Relaxed surfaces of BeSiPAs (I212121)

Miller indices refer to the conventional cell with roughly a = 5.2 Å, b = 5.2 Å, c = 10.4 Å. A slab's termination, or an adsorbate's site, needn't be the most stable one. Unless it was free, the lattice is the bulk crystal's, which may come from another functional.

A (012) slab with O added as an adsorbate (8 As, 8 Be, 1 O, 8 P and 8 Si atoms), relaxed in r2SCAN with the first 16 atoms held:
33
Lattice="5.2326 0 0 0 14.749 0 0 0 19.5521" pbc="T T F"
As 3.865 5.58 5.457
As 3.929 12.853 5.481
P 3.992 9.267 5.643
P 3.895 1.924 5.67
Be 4.957 7.441 6.118
Si 4.933 0.057 6.19
Si 4.979 3.815 6.221
Be 5.073 10.987 6.178
Be 2.642 1.915 7.524
As 1.446 7.304 7.499
Si 2.82 9.24 7.494
Si 2.728 12.825 7.518
Be 2.794 5.485 7.584
P 1.387 11.03 7.623
As 1.424 0.049 7.682
P 1.457 3.721 7.669
As 4.031 1.787 9.385
P 4.017 5.576 9.441
P 4.013 12.888 9.372
Si 0.107 3.765 9.54
Be 0.193 11.177 9.473
Si 0.235 7.362 9.564
As 4.108 9.305 9.552
Be 0.031 14.675 9.559
O 1.156 11.662 10.642
Si 2.316 1.761 10.899
Be 2.463 5.6 10.886
Si 2.418 12.752 10.96
Be 2.607 9.047 11.144
P 1.386 7.33 11.445
P 1.268 14.662 11.432
As 1.308 3.731 11.574
As 1.954 10.932 12.335

A (012) slab with O added as an adsorbate (8 As, 8 Be, 1 O, 8 P and 8 Si atoms), relaxed in r2SCAN with the first 16 atoms held:
33
Lattice="5.2326 0 0 0 14.749 0 0 0 19.5521" pbc="T T F"
As 3.865 5.58 5.457
As 3.929 12.853 5.481
P 3.992 9.267 5.643
P 3.895 1.924 5.67
Be 4.957 7.441 6.118
Si 4.933 0.057 6.19
Si 4.979 3.815 6.221
Be 5.073 10.987 6.178
Be 2.642 1.915 7.524
As 1.446 7.304 7.499
Si 2.82 9.24 7.494
Si 2.728 12.825 7.518
Be 2.794 5.485 7.584
P 1.387 11.03 7.623
As 1.424 0.049 7.682
P 1.457 3.721 7.669
As 4.044 1.811 9.36
P 4.031 5.541 9.41
P 4.071 12.896 9.376
Si 0.145 3.763 9.524
Be 0.16 11.125 9.468
Be 0.027 14.697 9.519
Si 0.165 7.402 9.559
As 4.005 9.327 9.579
Si 2.32 1.802 10.848
Si 2.354 12.865 10.809
Be 2.221 9.392 10.902
Be 2.718 5.405 11.088
P 1.274 14.718 11.38
As 1.295 3.695 11.588
P 1.15 7.694 11.556
As 1.172 11.183 11.617
O 2.318 6.605 11.817

A (012) slab with O added as an adsorbate (8 As, 8 Be, 1 O, 8 P and 8 Si atoms), relaxed in r2SCAN with the first 16 atoms held:
33
Lattice="5.2326 0 0 0 14.749 0 0 0 19.5521" pbc="T T F"
As 3.865 5.58 5.457
As 3.929 12.853 5.481
P 3.992 9.267 5.643
P 3.895 1.924 5.67
Be 4.957 7.441 6.118
Si 4.933 0.057 6.19
Si 4.979 3.815 6.221
Be 5.073 10.987 6.178
Be 2.642 1.915 7.524
As 1.446 7.304 7.499
Si 2.82 9.24 7.494
Si 2.728 12.825 7.518
Be 2.794 5.485 7.584
P 1.387 11.03 7.623
As 1.424 0.049 7.682
P 1.457 3.721 7.669
P 4.15 12.83 9.339
As 3.987 1.84 9.433
P 3.987 5.602 9.401
Be 0.224 11.06 9.448
Si 0.089 3.813 9.528
Si 0.198 7.372 9.543
As 4.057 9.295 9.532
Be 0.005 14.725 9.596
Be 2.444 5.715 10.839
Si 2.206 2.058 10.874
Be 2.324 9.149 10.886
Si 2.606 12.504 10.906
P 1.34 7.38 11.413
P 1.123 0.262 11.489
As 1.232 3.978 11.582
As 1.22 10.945 11.587
O 2.431 13.974 11.58

A (012) slab with O added as an adsorbate (8 As, 8 Be, 1 O, 8 P and 8 Si atoms), relaxed in r2SCAN with the first 16 atoms held:
33
Lattice="5.2326 0 0 0 14.749 0 0 0 19.5521" pbc="T T F"
As 3.865 5.58 5.457
As 3.929 12.853 5.481
P 3.992 9.267 5.643
P 3.895 1.924 5.67
Be 4.957 7.441 6.118
Si 4.933 0.057 6.19
Si 4.979 3.815 6.221
Be 5.073 10.987 6.178
Be 2.642 1.915 7.524
As 1.446 7.304 7.499
Si 2.82 9.24 7.494
Si 2.728 12.825 7.518
Be 2.794 5.485 7.584
P 1.387 11.03 7.623
As 1.424 0.049 7.682
P 1.457 3.721 7.669
As 3.929 1.812 9.33
P 3.99 5.549 9.437
P 4.141 12.905 9.401
Be 0.04 0.061 9.539
Be 0.201 11.098 9.454
Si 0.09 3.741 9.554
Si 0.192 7.336 9.559
As 4.072 9.292 9.556
O 1.097 0.516 10.681
Be 2.444 5.573 10.897
Be 2.33 9.107 10.895
Si 2.323 1.725 11.021
Si 2.651 12.683 11.052
P 1.36 7.313 11.413
As 1.268 3.729 11.605
As 1.31 11.009 11.62
P 1.866 14.561 12.144

A (012) slab with S added as an adsorbate (8 As, 8 Be, 8 P, 1 S and 8 Si atoms), relaxed in r2SCAN with the first 16 atoms held:
33
Lattice="5.2326 0 0 0 14.749 0 0 0 19.5521" pbc="T T F"
As 3.865 5.58 5.457
As 3.929 12.853 5.481
P 3.992 9.267 5.643
P 3.895 1.924 5.67
Be 4.957 7.441 6.118
Si 4.933 0.057 6.19
Si 4.979 3.815 6.221
Be 5.073 10.987 6.178
Be 2.642 1.915 7.524
As 1.446 7.304 7.499
Si 2.82 9.24 7.494
Si 2.728 12.825 7.518
Be 2.794 5.485 7.584
P 1.387 11.03 7.623
As 1.424 0.049 7.682
P 1.457 3.721 7.669
Be 0.079 11.104 9.328
P 4.13 12.894 9.297
As 4.118 1.76 9.398
P 3.988 5.545 9.43
Si 0.126 3.761 9.542
Si 0.15 7.355 9.561
As 3.95 9.303 9.587
Be 0.186 14.647 9.615
Si 2.432 1.773 10.927
Be 2.438 5.588 10.879
Be 2.202 9.059 11.035
Si 2.953 12.78 11.19
As 1.162 11.185 11.268
P 1.27 7.261 11.455
P 1.556 14.62 11.504
As 1.332 3.714 11.566
S 4.579 12.007 12.528

A (012) slab with S added as an adsorbate (8 As, 8 Be, 8 P, 1 S and 8 Si atoms), relaxed in r2SCAN with the first 16 atoms held:
33
Lattice="5.2326 0 0 0 14.749 0 0 0 19.5521" pbc="T T F"
As 3.865 5.58 5.457
As 3.929 12.853 5.481
P 3.992 9.267 5.643
P 3.895 1.924 5.67
Be 4.957 7.441 6.118
Si 4.933 0.057 6.19
Si 4.979 3.815 6.221
Be 5.073 10.987 6.178
Be 2.642 1.915 7.524
As 1.446 7.304 7.499
Si 2.82 9.24 7.494
Si 2.728 12.825 7.518
Be 2.794 5.485 7.584
P 1.387 11.03 7.623
As 1.424 0.049 7.682
P 1.457 3.721 7.669
As 4.085 1.825 9.406
P 3.983 5.542 9.402
Si 0.114 7.333 9.418
P 4.066 12.875 9.388
Be 0.129 11.086 9.487
Be 0.029 14.685 9.533
Si 0.196 3.797 9.603
As 3.953 9.26 9.599
Si 2.35 12.827 10.834
Si 2.352 1.848 10.889
Be 2.193 9.221 11.055
Be 3.134 5.945 11.325
P 1.27 7.255 11.322
P 1.288 14.716 11.371
As 1.485 3.834 11.61
As 1.177 11.101 11.632
S 4.726 6.878 12.494

A (012) slab with S added as an adsorbate (8 As, 8 Be, 8 P, 1 S and 8 Si atoms), relaxed in r2SCAN with the first 16 atoms held:
33
Lattice="5.2326 0 0 0 14.749 0 0 0 19.5521" pbc="T T F"
As 3.865 5.58 5.457
As 3.929 12.853 5.481
P 3.992 9.267 5.643
P 3.895 1.924 5.67
Be 4.957 7.441 6.118
Si 4.933 0.057 6.19
Si 4.979 3.815 6.221
Be 5.073 10.987 6.178
Be 2.642 1.915 7.524
As 1.446 7.304 7.499
Si 2.82 9.24 7.494
Si 2.728 12.825 7.518
Be 2.794 5.485 7.584
P 1.387 11.03 7.623
As 1.424 0.049 7.682
P 1.457 3.721 7.669
P 4.113 12.816 9.332
As 3.988 1.872 9.383
P 4.006 5.566 9.418
Si 0.137 3.785 9.546
Be 0.229 11.095 9.467
Be 5.061 14.722 9.5
Si 0.206 7.349 9.556
As 4.078 9.291 9.556
Si 2.413 12.642 10.73
Be 2.462 5.629 10.87
Be 2.367 9.144 10.947
P 1.406 14.648 10.961
Si 2.463 1.884 11.124
P 1.375 7.345 11.41
As 1.272 3.829 11.582
As 1.252 10.988 11.627
S 2.238 0.562 12.826

A (012) slab with S added as an adsorbate (8 As, 8 Be, 8 P, 1 S and 8 Si atoms), relaxed in r2SCAN with the first 16 atoms held:
33
Lattice="5.2326 0 0 0 14.749 0 0 0 19.5521" pbc="T T F"
As 3.865 5.58 5.457
As 3.929 12.853 5.481
P 3.992 9.267 5.643
P 3.895 1.924 5.67
Be 4.957 7.441 6.118
Si 4.933 0.057 6.19
Si 4.979 3.815 6.221
Be 5.073 10.987 6.178
Be 2.642 1.915 7.524
As 1.446 7.304 7.499
Si 2.82 9.24 7.494
Si 2.728 12.825 7.518
Be 2.794 5.485 7.584
P 1.387 11.03 7.623
As 1.424 0.049 7.682
P 1.457 3.721 7.669
As 4.05 1.792 9.39
P 3.937 5.562 9.426
P 4.078 12.854 9.39
Si 0.146 7.337 9.484
As 4.082 9.304 9.499
Be 0.212 11.112 9.474
Be 0.023 14.67 9.53
Si 0.119 3.783 9.58
Si 2.356 12.71 10.824
Si 2.321 1.728 10.885
Be 2.504 5.696 11.059
Be 2.667 9.178 11.167
P 1.275 14.597 11.37
As 1.368 3.717 11.601
P 0.711 6.843 11.575
As 1.3 10.913 11.621
S 2.658 7.464 12.263

A (012) slab (8 As, 8 Be, 8 P and 8 Si atoms), relaxed in r2SCAN with the first 16 atoms held:
32
Lattice="5.2326 0 0 0 14.749 0 0 0 19.5521" pbc="T T F"
As 3.865 5.58 5.457
As 3.929 12.853 5.481
P 3.992 9.267 5.643
P 3.895 1.924 5.67
Be 4.957 7.441 6.118
Si 4.933 0.057 6.19
Si 4.979 3.815 6.221
Be 5.073 10.987 6.178
Be 2.642 1.915 7.524
As 1.446 7.304 7.499
Si 2.82 9.24 7.494
Si 2.728 12.825 7.518
Be 2.794 5.485 7.584
P 1.387 11.03 7.623
As 1.424 0.049 7.682
P 1.457 3.721 7.669
As 4.041 1.799 9.37
P 4.005 5.567 9.43
P 4.072 12.876 9.382
Si 0.113 3.772 9.536
Be 0.177 11.112 9.47
Be 0.026 14.682 9.525
Si 0.203 7.358 9.559
As 4.063 9.294 9.551
Si 2.362 12.786 10.832
Si 2.319 1.793 10.863
Be 2.459 5.61 10.877
Be 2.343 9.157 10.934
P 1.377 7.33 11.408
P 1.279 14.676 11.381
As 1.314 3.745 11.572
As 1.252 11.018 11.594

A (012) slab (8 As, 8 Be, 8 P and 8 Si atoms), relaxed in HSE06+D4 with the first 16 atoms held:
32
Lattice="5.2326 0 0 0 14.749 0 0 0 19.5521" pbc="T T F"
As 3.865 5.58 5.457
As 3.929 12.853 5.481
P 3.992 9.267 5.643
P 3.895 1.924 5.67
Be 4.957 7.441 6.118
Si 4.933 0.057 6.19
Si 4.979 3.815 6.221
Be 5.073 10.987 6.178
Be 2.642 1.915 7.524
As 1.446 7.304 7.499
Si 2.82 9.24 7.494
Si 2.728 12.825 7.518
Be 2.794 5.485 7.584
P 1.387 11.03 7.623
As 1.424 0.049 7.682
P 1.457 3.721 7.669
As 4.055 1.803 9.315
P 4.09 12.883 9.346
P 4.003 5.569 9.4
Be 0.166 11.113 9.438
Si 0.102 3.777 9.501
Si 0.194 7.359 9.523
As 4.065 9.295 9.531
Be 0.011 14.689 9.476
Si 2.351 12.784 10.744
Si 2.306 1.783 10.762
Be 2.442 5.603 10.816
Be 2.33 9.159 10.882
P 1.271 14.673 11.297
P 1.386 7.328 11.351
As 1.318 3.726 11.516
As 1.249 11.028 11.535

A (012) slab with O added as an adsorbate (8 As, 8 Be, 1 O, 8 P and 8 Si atoms), relaxed in HSE06+D4 with the first 16 atoms held:
33
Lattice="5.2326 0 0 0 14.749 0 0 0 19.5521" pbc="T T F"
As 3.865 5.58 5.457
As 3.929 12.853 5.481
P 3.992 9.267 5.643
P 3.895 1.924 5.67
Be 4.957 7.441 6.118
Si 4.933 0.057 6.19
Si 4.979 3.815 6.221
Be 5.073 10.987 6.178
Be 2.642 1.915 7.524
As 1.446 7.304 7.499
Si 2.82 9.24 7.494
Si 2.728 12.825 7.518
Be 2.794 5.485 7.584
P 1.387 11.03 7.623
As 1.424 0.049 7.682
P 1.457 3.721 7.669
As 4.059 1.81 9.308
P 4.086 12.896 9.339
P 4.036 5.547 9.389
Be 0.15 11.127 9.426
Si 0.141 3.765 9.504
Si 0.147 7.422 9.517
As 4.005 9.34 9.543
Be 0.012 14.697 9.476
Si 2.3 1.767 10.738
Si 2.336 12.838 10.717
Be 2.222 9.37 10.842
Be 2.696 5.378 11.029
P 1.268 14.689 11.3
As 1.312 3.651 11.54
P 1.111 7.709 11.507
As 1.162 11.162 11.541
O 2.186 6.532 11.742

A (012) slab with O added as an adsorbate (8 As, 8 Be, 1 O, 8 P and 8 Si atoms), relaxed in HSE06+D4 with the first 16 atoms held:
33
Lattice="5.2326 0 0 0 14.749 0 0 0 19.5521" pbc="T T F"
As 3.865 5.58 5.457
As 3.929 12.853 5.481
P 3.992 9.267 5.643
P 3.895 1.924 5.67
Be 4.957 7.441 6.118
Si 4.933 0.057 6.19
Si 4.979 3.815 6.221
Be 5.073 10.987 6.178
Be 2.642 1.915 7.524
As 1.446 7.304 7.499
Si 2.82 9.24 7.494
Si 2.728 12.825 7.518
Be 2.794 5.485 7.584
P 1.387 11.03 7.623
As 1.424 0.049 7.682
P 1.457 3.721 7.669
As 4.045 1.793 9.333
P 4.021 12.893 9.34
P 4.017 5.578 9.409
Be 0.176 11.181 9.44
Si 0.099 3.771 9.507
Si 0.229 7.363 9.53
As 4.114 9.304 9.526
Be 0.016 14.678 9.506
O 1.136 11.677 10.598
Si 2.303 1.756 10.802
Be 2.451 5.594 10.825
Si 2.406 12.76 10.894
Be 2.596 9.052 11.089
P 1.256 14.665 11.349
P 1.4 7.327 11.388
As 1.319 3.724 11.518
As 1.951 10.948 12.27

A (012) slab with S added as an adsorbate (8 As, 8 Be, 8 P, 1 S and 8 Si atoms), relaxed in HSE06+D4 with the first 16 atoms held:
33
Lattice="5.2326 0 0 0 14.749 0 0 0 19.5521" pbc="T T F"
As 3.865 5.58 5.457
As 3.929 12.853 5.481
P 3.992 9.267 5.643
P 3.895 1.924 5.67
Be 4.957 7.441 6.118
Si 4.933 0.057 6.19
Si 4.979 3.815 6.221
Be 5.073 10.987 6.178
Be 2.642 1.915 7.524
As 1.446 7.304 7.499
Si 2.82 9.24 7.494
Si 2.728 12.825 7.518
Be 2.794 5.485 7.584
P 1.387 11.03 7.623
As 1.424 0.049 7.682
P 1.457 3.721 7.669
As 4.129 1.759 9.34
Be 0.049 11.098 9.28
P 4.15 12.903 9.251
P 3.985 5.55 9.402
Si 0.111 3.765 9.503
Si 0.139 7.36 9.524
As 3.945 9.303 9.571
Be 0.179 14.651 9.576
Si 2.413 1.758 10.825
Be 2.418 5.587 10.82
Be 2.184 9.071 10.985
Si 2.95 12.783 11.114
As 1.145 11.205 11.184
P 1.269 7.265 11.406
P 1.552 14.614 11.436
As 1.333 3.699 11.502
S 4.582 12.02 12.445
